Relaxed surfaces of C26Ba4F5 (P-6)

Miller indices refer to the conventional cell with roughly a = 8.9 Å, c = 6.0 Å. A slab's termination, or an adsorbate's site, needn't be the most stable one. Unless it was free, the lattice is the bulk crystal's, which may come from another functional.

A (21-31) slab (20 Ba, 130 C and 25 F atoms), relaxed in r2SCAN with the first 62 atoms held:
175
Lattice="10.7944 0 0 -3.106 14.7315 0 0 0 28.8309" pbc="T T F"
F 2.291 13.377 12.05
C 2.845 0.806 12.223
C -1.398 14.674 12.154
C 5.116 2.536 12.354
C 6.255 3.401 12.422
Ba 0.489 11.709 12.425
Ba 2.041 4.243 12.586
C 8.53 5.132 12.556
C -1.125 5.999 12.622
F 0.084 2.568 12.773
C 1.146 7.728 12.755
C 2.283 8.591 12.825
F -1.405 9.889 12.928
C 4.561 10.324 12.959
C 5.697 11.185 13.03
C 7.971 12.913 13.167
C -1.685 13.782 13.229
C 3.697 0.779 13.367
C 4.83 1.642 13.432
C 7.109 3.375 13.569
C 8.247 4.24 13.637
C -0.275 5.966 13.775
Ba 5.693 6.401 13.806
C 0.866 6.835 13.841
Ba 4.049 13.715 13.773
C 3.139 8.563 13.975
C 4.275 9.428 14.041
C 6.555 11.16 14.179
C 7.688 12.023 14.245
F 3.987 4.734 14.305
F 2.212 11.901 14.339
C -0.827 13.755 14.381
C 0.309 14.621 14.445
C 5.685 1.616 14.578
C 6.825 2.48 14.652
F 1.996 2.913 14.683
C 9.101 4.21 14.787
C -0.556 5.074 14.857
C 1.714 6.803 14.987
Ba 0.194 1.245 15.058
C 2.854 7.669 15.056
Ba -1.36 8.511 15.22
C 5.129 9.399 15.19
C 6.268 10.267 15.256
F 7.477 6.835 15.406
C -2.255 11.995 15.388
C -1.118 12.858 15.459
F 5.988 14.157 15.561
C 1.16 14.591 15.593
C 5.401 0.72 15.664
C 7.675 2.449 15.801
C 8.814 3.318 15.863
C 0.295 5.047 16
C 1.429 5.91 16.066
C 3.708 7.642 16.202
C 4.846 8.507 16.271
Ba 3.753 3.251 16.406
C 7.118 10.233 16.408
Ba 2.291 10.669 16.439
C 8.259 11.102 16.474
C -0.262 12.83 16.609
C 0.874 13.696 16.674
C 3.876 4.664 8.132
C 5.022 5.311 8.113
C 7.59 6.843 8.122
C 8.623 7.576 8.16
Ba -0.977 12.368 8.305
C -0.02 9.668 8.415
Ba 1.193 5.12 8.538
C 1.022 10.502 8.5
C 3.456 12.225 8.623
C 4.48 13.009 8.666
C 9.966 0.112 8.829
C 0.226 0.848 8.868
C 2.477 2.74 8.972
C 3.639 3.525 9.018
C 6.048 5.117 9.075
C 7.222 5.9 9.108
C -1.237 7.634 9.218
C -0.179 8.584 9.327
F 6.029 9.56 9.293
Ba 4.419 7.754 9.513
C 2.019 10.373 9.508
C 3.151 11.228 9.582
C 5.425 12.991 9.723
C 6.544 13.855 9.8
C 1.158 0.884 9.934
F 0.499 13.438 9.922
Ba 5.66 0.01 9.994
C 2.287 1.771 9.983
C 4.586 3.418 10.109
C 5.747 4.244 10.163
C 8.09 5.896 10.249
C 9.234 6.755 10.314
F 0.184 4.157 10.548
F 2.644 6.026 10.544
C 0.647 8.56 10.493
F -1.456 11.485 10.547
C 1.769 9.449 10.572
C 4.018 11.206 10.719
C 5.144 12.086 10.792
Ba 9.319 2.323 10.917
Ba 7.837 9.491 10.902
C 7.413 13.835 10.938
C -2.246 14.707 11.005
C 3.141 1.687 11.13
C 4.286 2.545 11.197
C 6.582 4.243 11.321
C 7.734 5.09 11.377
C -0.788 6.829 11.517
C 0.334 7.702 11.588
F 5.901 7.715 11.675
C 2.603 9.45 11.735
F 7.572 0.593 11.772
C 3.729 10.326 11.808
C 5.994 12.072 11.944
C 7.121 12.945 12.025
F 0.474 9.104 16.741
C 6.234 0.738 16.825
F 1.924 1.567 16.928
C 7.365 1.597 16.892
C 9.651 3.324 17.022
C -0.005 4.18 17.086
C 2.264 5.912 17.216
C 3.402 6.771 17.284
F -1.366 7.362 17.376
C 5.657 8.533 17.447
C 6.785 9.408 17.525
C -1.725 11.134 17.657
C -0.59 11.999 17.726
F -2.834 14.369 17.693
C 1.629 13.805 17.877
F 3.863 11.691 17.971
C 2.753 14.689 17.952
C 8.175 1.635 18.062
C 9.33 2.478 18.127
F 5.867 3.938 18.083
Ba 7.78 5.663 18.057
Ba 6.024 12.968 18.08
C 0.835 4.163 18.236
C 1.966 5.029 18.305
C 4.219 6.779 18.451
C 5.334 7.672 18.535
F 3.977 1.897 18.73
C 7.593 9.454 18.708
F 2.447 9.294 18.829
C -2.052 10.318 18.774
C 0.207 12.032 18.92
C 1.227 13.054 19.02
Ba 0.362 7.76 19.133
C 6.58 0.109 19.176
Ba 1.95 0.5 19.234
C 7.778 0.872 19.21
C 10.187 2.471 19.273
C 0.556 3.28 19.322
C 2.825 4.996 19.45
C 3.93 5.877 19.517
F -1.216 5.878 19.654
C 6.164 7.669 19.709
C 7.257 8.557 19.78
C -1.12 10.347 19.926
C 0.035 11.129 19.999
F 5.548 11.791 20.201
C 1.842 13.454 20.236
C 8.659 0.966 20.318
C 9.796 1.561 20.29
C 2.858 14.262 20.319
Ba 5.412 2.926 20.384
C 1.529 3.195 20.357
C 2.582 3.982 20.42
Ba 3.261 10.983 20.454
C 4.898 5.816 20.56
C 5.886 6.651 20.658
C 8.195 8.66 20.822
C -1.595 9.387 20.871

A (11-22) slab (20 Ba, 130 C and 25 F atoms), relaxed in r2SCAN with the first 72 atoms held:
175
Lattice="10.7944 0 0 0 15.473 0 0 0 29.6333" pbc="T T F"
C 0.556 1.591 12.337
C 0.559 6.745 12.335
C 0.276 0.198 12.527
C 0.274 10.517 12.528
C 10.781 3.963 12.723
C 10.783 9.126 12.722
Ba 5.102 0 12.915
C 10.499 2.579 12.915
F 5.102 5.158 12.915
Ba 5.147 7.641 12.884
F 5.102 10.315 12.915
C 10.499 12.894 12.915
F 5.023 2.435 12.968
C 10.215 6.349 13.107
C 10.217 11.509 13.106
C 9.931 4.957 13.3
C 9.929 15.27 13.301
C 9.646 8.727 13.493
C 9.647 13.882 13.492
C 9.366 2.182 13.683
C 9.361 7.338 13.686
C 9.079 0.796 13.878
C 9.081 11.109 13.876
Ba 3.3 3.963 14.137
C 8.791 4.566 14.073
C 8.791 9.721 14.073
F 3.397 14.173 14.071
F 3.19 6.602 14.211
Ba 3.163 11.606 14.23
C 8.507 3.172 14.266
C 8.511 13.487 14.263
C 8.222 6.942 14.459
C 8.223 12.103 14.458
C 7.939 0.397 14.651
C 7.936 5.555 14.653
C 7.654 9.328 14.845
C 7.657 14.481 14.842
C 7.372 2.78 15.036
C 7.373 7.934 15.035
C 7.086 1.39 15.23
C 7.085 11.7 15.23
F 1.405 2.579 15.422
C 6.803 5.158 15.422
Ba 1.405 7.737 15.422
C 6.803 10.315 15.422
F 1.405 12.894 15.422
Ba 1.45 15.377 15.391
F 1.326 10.171 15.476
C 6.521 3.773 15.613
C 6.519 14.085 15.614
C 6.232 7.534 15.809
C 6.235 12.693 15.807
C 5.95 0.991 16
C 5.951 6.145 16
C 5.669 9.919 16.191
C 5.665 15.075 16.194
C 5.385 3.373 16.384
C 5.382 8.532 16.385
C 5.094 1.984 16.581
F 10.495 6.436 16.578
Ba 10.397 11.699 16.644
C 5.094 12.303 16.581
Ba 10.261 3.869 16.737
F 10.288 14.339 16.719
C 4.814 5.751 16.771
C 4.811 10.908 16.773
C 4.527 4.367 16.965
C 4.525 14.679 16.967
C 4.243 8.133 17.158
C 4.239 13.292 17.16
C 3.96 6.745 17.35
C 3.957 1.591 17.352
C 6.984 12.85 8.014
C 6.7 11.616 8.17
C 6.194 13.974 8.475
C 6.599 15.304 8.505
C 6.257 8.738 8.743
C 5.502 11.104 8.736
F 10.46 14.464 8.789
C 6.006 7.449 8.915
Ba 9.729 12.207 8.866
C 5.718 0.811 9.043
C 5.281 9.741 8.997
C 4.962 13.514 9.106
C 6.177 2.169 9.197
C 4.631 12.124 9.234
C 5.178 3.162 9.442
C 5.546 4.556 9.416
C 4.815 6.941 9.485
C 4.437 0.409 9.569
C 4.56 5.524 9.672
C 4.119 9.327 9.709
C 4.109 14.498 9.681
Ba 8.744 0.531 9.83
Ba 8.556 7.67 9.8
C 3.881 2.773 9.95
C 3.894 7.929 9.957
C 3.493 11.713 10.001
C 3.566 1.393 10.11
C 3.24 10.324 10.228
C 3.328 5.152 10.32
F 8.97 10.143 10.34
C 2.965 14.091 10.435
C 3.025 3.764 10.496
C 2.676 12.706 10.612
C 2.754 7.535 10.723
F 8.472 13.375 10.657
C 2.447 0.992 10.887
C 2.487 6.139 10.912
C 2.161 9.921 11.062
C 2.163 15.076 11.07
C 1.908 3.372 11.29
C 1.921 8.53 11.303
Ba 6.87 11.511 11.411
C 1.595 12.305 11.448
C 1.643 1.987 11.512
Ba 6.871 3.759 11.682
C 1.375 5.748 11.714
F 7.264 6.812 11.69
C 1.339 10.912 11.675
F 7.235 1.13 11.814
C 1.087 4.365 11.907
C 1.077 14.678 11.897
C 0.822 8.134 12.128
C 0.793 13.295 12.092
F 5.43 13.043 12.605
C 3.697 0.205 17.563
F 8.565 2.157 17.615
C 3.693 10.513 17.553
C 3.39 3.966 17.736
C 3.408 9.133 17.74
C 3.116 2.584 17.93
F 8.799 9.926 17.872
C 3.139 12.891 17.964
F 8.161 4.868 18.097
C 2.817 6.349 18.099
C 2.864 11.508 18.149
C 2.525 4.961 18.298
Ba 8.438 15.206 18.292
C 2.579 15.28 18.358
Ba 8.867 7.213 18.457
C 2.287 8.734 18.527
C 2.306 13.892 18.555
C 1.956 2.195 18.679
C 1.996 7.352 18.708
C 1.703 0.805 18.899
C 1.739 11.109 18.934
C 1.321 4.604 19.037
F 6.971 13.161 18.987
C 1.455 9.72 19.147
C 1.046 3.17 19.198
C 1.184 13.493 19.338
C 0.399 5.576 19.473
C 0.821 6.962 19.466
C 0.913 12.106 19.541
C 0.545 0.392 19.622
F 6.497 0.729 19.808
C 10.631 2.69 19.779
C 10.367 1.391 19.933
Ba 7.748 3.145 19.879
C 0.323 14.494 19.869
C 0.349 9.31 20.001
Ba 7.705 10.911 20.016
C 10.793 7.931 20.102
Ba 5.002 14.086 20.245
C 10.581 11.653 20.349
C 9.943 13.998 20.5
C 10.315 10.309 20.616
F 5.66 4.775 20.704
F 5.262 11.38 20.74
C 9.664 12.746 20.701
Ba 3.524 5.91 20.961
Ba 2.986 10.685 21.589
F 3.732 8.232 21.703
F 3.42 13.094 21.884

A (11-21) slab (12 Ba, 78 C and 15 F atoms), relaxed in r2SCAN with the first 41 atoms held:
105
Lattice="10.7944 0 0 -0.2953 10.7904 0 0 0 26.585" pbc="T T F"
C 5.11 4.961 11.221
C 1.413 8.56 11.218
C 9.658 0.253 11.495
C 5.964 3.848 11.494
C 3.119 6.334 11.768
C 10.216 9.928 11.773
C 7.668 1.623 12.045
C 3.969 5.22 12.047
C 8.518 0.506 12.328
C 1.123 7.702 12.328
Ba 7.041 7.099 12.42
Ba 1.701 1.748 12.464
F -0.084 3.405 12.541
F 8.798 5.345 12.464
F 5.102 8.941 12.464
C 5.679 2.988 12.6
C 1.98 6.584 12.603
C 6.527 1.876 12.879
C 9.93 9.066 12.881
C 3.685 4.356 13.156
C -0.013 7.952 13.159
C 4.539 3.243 13.43
C 7.936 10.438 13.434
C 1.693 5.727 13.708
C 8.794 9.322 13.706
C 6.247 1.009 13.987
C 2.547 4.611 13.986
F 1.485 10.755 14.122
Ba 8.754 3.585 14.217
F 6.807 5.369 14.323
C 10.499 7.092 14.261
Ba 3.208 8.845 14.35
C 6.803 10.689 14.261
C 4.254 2.382 14.537
C 0.556 5.982 14.535
C 5.11 1.265 14.813
C 8.511 8.457 14.816
C 2.265 3.749 15.091
C 9.366 7.343 15.09
C 3.118 2.633 15.368
C 6.52 9.83 15.364
C 10.13 2.356 8.035
C 6.03 7.545 8.14
C 0.087 1.376 8.202
C 6.746 6.544 8.345
Ba 9.021 8.79 8.502
C 3.959 9.005 8.458
Ba 3.165 1.865 8.563
C 8.428 4.168 8.62
C 4.773 7.924 8.742
F 5.552 1.595 8.846
C 9.103 2.969 8.796
C 1.809 10.138 8.843
C 2.744 9.121 9.201
C 0.074 0.606 9.398
C 6.568 5.57 9.352
C 7.383 4.422 9.537
F 10.302 7.144 9.495
C 0.732 10.362 9.705
C 4.516 6.945 9.826
C 8.949 2.107 9.991
C 5.386 5.834 10.114
C 9.828 1.008 10.287
F 1.804 3.29 10.271
C 2.505 8.274 10.351
Ba 5.446 10.484 10.409
Ba 10.631 4.938 10.529
F 7.554 8.833 10.487
C 7.068 3.559 10.637
C 3.375 7.178 10.64
C 7.903 2.44 10.895
C 0.532 9.635 10.929
F 3.624 1.007 11.031
C 7.371 8.726 15.636
C 0.323 5.176 15.686
C 4.847 0.415 15.933
F 9.303 1.506 15.907
F 3.397 6.69 15.946
F 1.394 8.496 15.926
C 1.17 4.061 15.964
C 9.11 6.518 16.22
C 5.387 10.07 16.202
F 6.997 3.199 16.327
Ba -0.123 10.381 16.266
Ba 5.4 5.234 16.379
C 2.874 1.805 16.509
C 10.008 5.459 16.544
C 7.038 7.847 16.72
C 3.716 0.67 16.763
C 7.966 6.802 17.022
C 0.896 3.248 17.112
C 5.008 9.081 17.205
C 1.759 2.143 17.349
C 5.805 7.906 17.39
C 9.785 4.582 17.69
C 3.15 10.47 17.828
C 10.583 3.471 17.965
Ba 1.853 7.321 18.033
C 3.825 9.266 17.988
Ba 8.262 2.105 18.119
C 7.819 5.902 18.089
F -0.128 8.78 18.158
C 1.618 1.206 18.402
C 8.527 4.875 18.36
C 2.324 0.195 18.542
